Relaxed structures: Pa-3 PtAs2(100) on Fd-3m ZnFe2O4(100)

1 cell of PtAs2(100) on 1 of ZnFe2O4(100), with [010] along [011]; the film is strained by −0.4% and −1.2% in the plane and +0.7% along its normal. The learned potential PET-MAD placed the film on the substrate, for up to three pairs of terminations. DFT then relaxed up to 6 Å on each side of the interface, with the rest of the substrate held and the rest of the film rigid, and the same atoms of each slab alone.

The interface (32 As, 22 Fe, 44 O, 16 Pt and 11 Zn atoms), relaxed in r2SCAN+rVV10:
125
Lattice="5.9471 0 0 0.0505 5.9469 0 0 0 60.48" pbc="T T F"
O 5.778 0.849 6.877
O 3 5.7 6.891
Fe 1.456 0.475 7.246
Zn 4.453 0.049 7.934
O 1.553 1.63 8.971
O 1.465 4.218 9.03
O 4.504 4.283 9.138
O 4.436 1.71 9.203
Fe 0.049 2.93 9.174
Fe 2.948 3.03 9.209
Zn 1.542 5.878 10.14
O 3.144 3.003 11.133
O 5.821 2.955 11.116
O 3.123 0.002 11.243
Fe 4.457 1.495 11.171
Fe 4.516 4.465 11.155
O 5.849 5.944 11.24
Zn 1.504 2.974 12.215
O 4.468 1.364 13.136
O 4.503 4.583 13.136
Fe 0 0 13.22
Fe 2.974 0 13.22
O 1.495 1.364 13.304
O 1.529 4.583 13.304
Zn 4.486 2.973 14.267
O 0.123 0.004 15.23
O 2.901 5.943 15.23
Fe 1.499 1.487 15.313
Fe 1.525 4.46 15.313
O 0.148 2.977 15.397
O 2.876 2.97 15.397
Zn 4.46 0 16.36
O 1.504 1.609 17.323
O 1.52 4.338 17.323
Fe 0.025 2.973 17.407
Fe 2.999 2.973 17.407
O 4.478 1.609 17.491
O 4.494 4.338 17.491
Zn 1.487 0 18.454
O 3.122 2.977 19.417
O 5.85 2.97 19.417
Fe 4.473 1.487 19.501
Fe 4.498 4.46 19.501
O 3.096 0.004 19.585
O 5.875 5.943 19.585
Zn 1.512 2.973 20.548
O 4.468 1.364 21.511
O 4.503 4.583 21.511
Fe 0 0 21.595
Fe 2.974 0 21.595
O 1.495 1.364 21.678
O 1.529 4.583 21.678
Zn 4.486 2.973 22.641
O 0.123 0.004 23.604
O 2.901 5.943 23.604
Fe 1.499 1.487 23.688
Fe 1.525 4.46 23.688
O 0.148 2.977 23.772
O 2.876 2.97 23.772
Zn 4.513 5.911 24.701
O 1.498 1.619 25.717
Fe 3.001 3.011 25.747
O 1.499 4.338 25.72
O 4.476 1.59 25.793
Fe 5.958 2.978 25.786
O 4.509 4.327 25.858
Zn 1.504 0.006 26.811
Fe 4.348 1.413 27.714
O 5.74 2.905 27.811
O 3.142 2.98 27.774
O 3.223 5.904 27.837
Fe 4.431 4.477 27.924
O 5.877 5.929 28.011
Zn 1.462 3.004 28.735
Fe 0.476 0.044 29.797
O 1.86 1.372 29.775
O 1.356 4.375 30.046
As 4.296 4.52 30.961
As 2.711 1.603 31.341
Pt 4.955 0.802 31.822
Pt 2.022 3.831 31.966
As 5.613 3.132 32.479
As 1.254 0.162 32.619
As 4.208 0.163 34.156
As 2.647 3.155 34.199
Pt 1.923 0.867 34.896
Pt 4.926 3.831 34.854
As 5.576 1.548 35.57
As 1.257 4.534 35.585
As 2.617 1.544 37.17
As 4.25 4.53 37.168
Pt 4.9 0.865 37.879
Pt 1.951 3.838 37.879
As 1.233 0.188 38.59
As 5.597 3.147 38.587
As 4.206 0.185 40.185
As 2.627 3.147 40.186
Pt 1.925 0.865 40.897
Pt 4.925 3.837 40.896
As 5.59 1.54 41.606
As 1.279 4.53 41.608
As 2.617 1.544 43.205
As 4.25 4.53 43.203
Pt 4.9 0.865 43.914
Pt 1.951 3.838 43.914
As 1.233 0.188 44.625
As 5.597 3.147 44.622
As 4.206 0.185 46.22
As 2.627 3.147 46.221
Pt 1.925 0.865 46.932
Pt 4.925 3.837 46.931
As 5.59 1.54 47.641
As 1.279 4.53 47.642
As 2.631 1.553 49.243
As 4.233 4.533 49.24
Pt 4.898 0.852 49.944
Pt 1.964 3.825 49.944
As 1.236 0.162 50.612
As 5.617 3.131 50.606
As 4.213 0.201 52.344
As 2.642 3.171 52.35
Pt 1.875 0.873 52.826
Pt 4.985 3.844 52.823
As 5.657 1.656 53.634
As 1.207 4.637 53.63

The slab of Fd-3m ZnFe2O4(100) alone (22 Fe, 44 O and 11 Zn atoms), relaxed in r2SCAN+rVV10:
77
Lattice="5.9471 0 0 0.0505 5.9469 0 0 0 38.4" pbc="T T F"
O 5.778 0.849 7.623
O 3 5.7 7.637
Fe 1.456 0.475 7.992
Zn 4.453 0.049 8.68
O 1.553 1.63 9.717
O 1.465 4.218 9.777
O 4.436 1.71 9.949
Fe 0.049 2.93 9.92
O 4.504 4.283 9.884
Fe 2.948 3.03 9.955
Zn 1.542 5.878 10.886
Fe 4.457 1.495 11.918
O 3.144 3.003 11.879
O 5.821 2.955 11.862
Fe 4.516 4.465 11.902
O 3.123 0.002 11.989
O 5.849 5.944 11.986
Zn 1.504 2.974 12.961
O 4.468 1.364 13.882
O 4.503 4.583 13.882
Fe 0 0 13.966
Fe 2.974 0 13.966
O 1.495 1.364 14.05
O 1.529 4.583 14.05
Zn 4.486 2.973 15.013
O 0.123 0.004 15.976
O 2.901 5.943 15.976
Fe 1.499 1.487 16.06
O 0.148 2.977 16.143
O 2.876 2.97 16.143
Fe 1.525 4.46 16.06
Zn 4.46 0 17.107
O 1.504 1.609 18.07
O 1.52 4.338 18.07
O 4.478 1.609 18.237
Fe 0.025 2.973 18.153
Fe 2.999 2.973 18.153
O 4.494 4.338 18.237
Zn 1.487 0 19.2
Fe 4.473 1.487 20.247
O 3.122 2.977 20.163
O 5.85 2.97 20.163
Fe 4.498 4.46 20.247
O 3.096 0.004 20.331
O 5.875 5.943 20.331
Zn 1.512 2.973 21.294
Fe 0 0 22.341
Fe 2.974 0 22.341
O 4.468 1.364 22.257
O 4.503 4.583 22.257
O 1.495 1.364 22.425
O 1.529 4.583 22.425
Zn 4.486 2.973 23.388
O 0.123 0.004 24.351
Fe 1.499 1.487 24.434
Fe 1.525 4.46 24.434
O 2.901 5.943 24.351
O 0.148 2.977 24.518
O 2.876 2.97 24.518
Zn 4.46 0.006 25.44
O 1.5 4.319 26.446
O 1.502 1.626 26.456
O 4.478 1.592 26.602
Fe 3.001 2.967 26.578
Fe 5.963 2.972 26.56
O 4.482 4.366 26.609
Zn 1.512 5.939 27.437
Fe 4.458 1.485 28.575
O 3.144 3.022 28.616
O 5.786 2.984 28.582
Fe 4.484 4.553 28.558
O 3.048 0.011 28.773
O 5.892 5.927 28.76
Zn 1.494 3.016 29.81
Fe 1.477 0.064 30.078
O 1.333 1.536 30.937
O 1.516 4.521 30.91

The strained slab of Pa-3 PtAs2(100) alone (32 As and 16 Pt atoms), relaxed in r2SCAN+rVV10:
48
Lattice="5.9471 0 0 0.0505 5.9469 0 0 0 35.84" pbc="T T F"
As 2.665 1.8 6.678
As 4.18 4.777 6.685
Pt 4.845 0.997 7.535
Pt 1.997 3.972 7.537
As 1.244 0.331 8.002
As 5.594 3.297 7.998
As 4.201 0.154 9.691
As 2.638 3.126 9.693
Pt 1.913 0.865 10.376
Pt 4.933 3.838 10.375
As 5.59 1.554 11.083
As 1.26 4.532 11.084
As 2.611 1.546 12.686
As 4.244 4.532 12.684
Pt 4.893 0.868 13.395
Pt 1.944 3.841 13.396
As 1.227 0.191 14.106
As 5.591 3.149 14.104
As 4.2 0.187 15.701
As 2.62 3.149 15.703
Pt 1.919 0.867 16.413
Pt 4.919 3.84 16.413
As 5.583 1.542 17.122
As 1.272 4.532 17.124
As 2.611 1.546 18.721
As 4.244 4.532 18.719
Pt 4.893 0.868 19.43
Pt 1.944 3.841 19.431
As 1.227 0.191 20.141
As 5.591 3.149 20.139
As 4.2 0.187 21.736
As 2.62 3.149 21.738
Pt 1.919 0.867 22.448
Pt 4.919 3.84 22.448
As 5.583 1.542 23.157
As 1.272 4.532 23.159
As 2.625 1.556 24.759
As 4.226 4.536 24.757
Pt 4.892 0.854 25.46
Pt 1.957 3.828 25.46
As 1.229 0.165 26.129
As 5.611 3.133 26.123
As 4.207 0.203 27.86
As 2.635 3.174 27.866
Pt 1.869 0.876 28.342
Pt 4.979 3.846 28.339
As 1.201 4.639 29.146
As 5.651 1.658 29.15

The interface (32 As, 22 Fe, 44 O, 16 Pt and 11 Zn atoms), relaxed in r2SCAN+rVV10:
125
Lattice="5.9471 0 0 0.0505 5.9469 0 0 0 60.48" pbc="T T F"
O 2.833 0.413 6.842
O 0.044 2.355 7.223
Fe 1.44 1.313 7.311
Zn 3.919 0.043 8.306
Fe 5.912 2.979 9.021
O 1.556 1.571 9.24
O 1.471 4.22 9.15
O 4.395 4.32 9.214
O 4.347 1.673 9.34
Fe 2.866 3.001 9.439
Zn 1.523 5.821 10.276
O 5.792 2.979 11.133
Fe 4.482 1.505 11.291
O 3.14 3.012 11.311
Fe 4.521 4.459 11.287
O 3.18 5.935 11.369
O 5.84 5.939 11.364
Zn 1.432 2.974 12.306
Fe 0 0 13.338
Fe 2.974 0 13.338
O 4.468 1.364 13.255
O 4.503 4.583 13.255
O 1.495 1.364 13.422
O 1.529 4.583 13.422
Zn 4.486 2.973 14.385
O 0.123 0.004 15.348
O 2.901 5.943 15.348
Fe 1.499 1.487 15.432
Fe 1.525 4.46 15.432
O 0.148 2.977 15.516
O 2.876 2.97 15.516
Zn 4.46 0 16.479
O 1.504 1.609 17.442
O 1.52 4.338 17.442
Fe 0.025 2.973 17.526
Fe 2.999 2.973 17.526
O 4.478 1.609 17.61
O 4.494 4.338 17.61
Zn 1.487 0 18.573
O 3.122 2.977 19.536
O 5.85 2.97 19.536
Fe 4.473 1.487 19.619
Fe 4.498 4.46 19.619
O 3.096 0.004 19.703
O 5.875 5.943 19.703
Zn 1.512 2.973 20.666
O 4.468 1.364 21.629
O 4.503 4.583 21.629
Fe 0 0 21.713
Fe 2.974 0 21.713
O 1.495 1.364 21.797
O 1.529 4.583 21.797
Zn 4.486 2.973 22.76
O 0.123 0.004 23.723
O 2.901 5.943 23.723
Fe 1.499 1.487 23.807
Fe 1.525 4.46 23.807
O 0.148 2.977 23.891
O 2.876 2.97 23.891
Zn 4.46 0.031 24.84
O 1.523 1.599 25.829
O 1.525 4.338 25.813
Fe 0.065 2.96 25.948
Fe 2.996 2.983 25.887
O 4.503 4.339 25.937
O 4.493 1.649 25.967
Zn 1.555 5.924 26.966
O 3.193 0.014 27.905
O 5.867 3.027 27.938
Fe 4.454 4.53 27.87
Fe 4.351 1.497 27.957
O 3.107 3.024 27.966
O 5.873 5.922 28.083
Zn 1.465 2.922 29.203
O 1.705 4.83 29.814
O 4.692 1.517 29.876
Fe 0.162 0.138 29.963
As 4.049 2.378 31.293
As 2.56 5.333 31.302
Pt 1.769 1.646 31.791
Pt 4.829 4.639 31.848
As 5.457 0.951 32.634
As 1.12 3.904 32.603
As 2.466 0.898 34.217
As 4.077 3.865 34.226
Pt 1.796 4.55 34.938
Pt 4.761 1.581 34.951
As 1.101 2.273 35.637
As 5.46 5.236 35.635
As 4.074 2.274 37.228
As 2.491 5.234 37.23
Pt 1.774 1.582 37.939
Pt 4.774 4.556 37.939
As 5.421 0.89 38.647
As 1.107 3.879 38.65
As 2.45 0.891 40.246
As 4.08 3.875 40.244
Pt 4.749 1.581 40.956
Pt 1.799 4.555 40.957
As 1.102 2.273 41.667
As 5.464 5.231 41.666
As 4.074 2.274 43.262
As 2.491 5.234 43.264
Pt 1.774 1.582 43.974
Pt 4.774 4.556 43.974
As 5.421 0.89 44.682
As 1.107 3.879 44.685
As 2.45 0.891 46.281
As 4.08 3.875 46.279
Pt 4.749 1.581 46.991
Pt 1.799 4.555 46.992
As 1.102 2.273 47.702
As 5.464 5.231 47.7
As 4.056 2.277 49.3
As 2.505 5.244 49.302
Pt 1.787 1.569 50.004
Pt 4.772 4.542 50.003
As 5.44 0.874 50.666
As 1.109 3.853 50.672
As 2.465 0.915 52.41
As 4.087 3.892 52.404
Pt 4.809 1.588 52.882
Pt 1.749 4.564 52.885
As 1.03 2.381 53.69
As 5.531 5.346 53.693
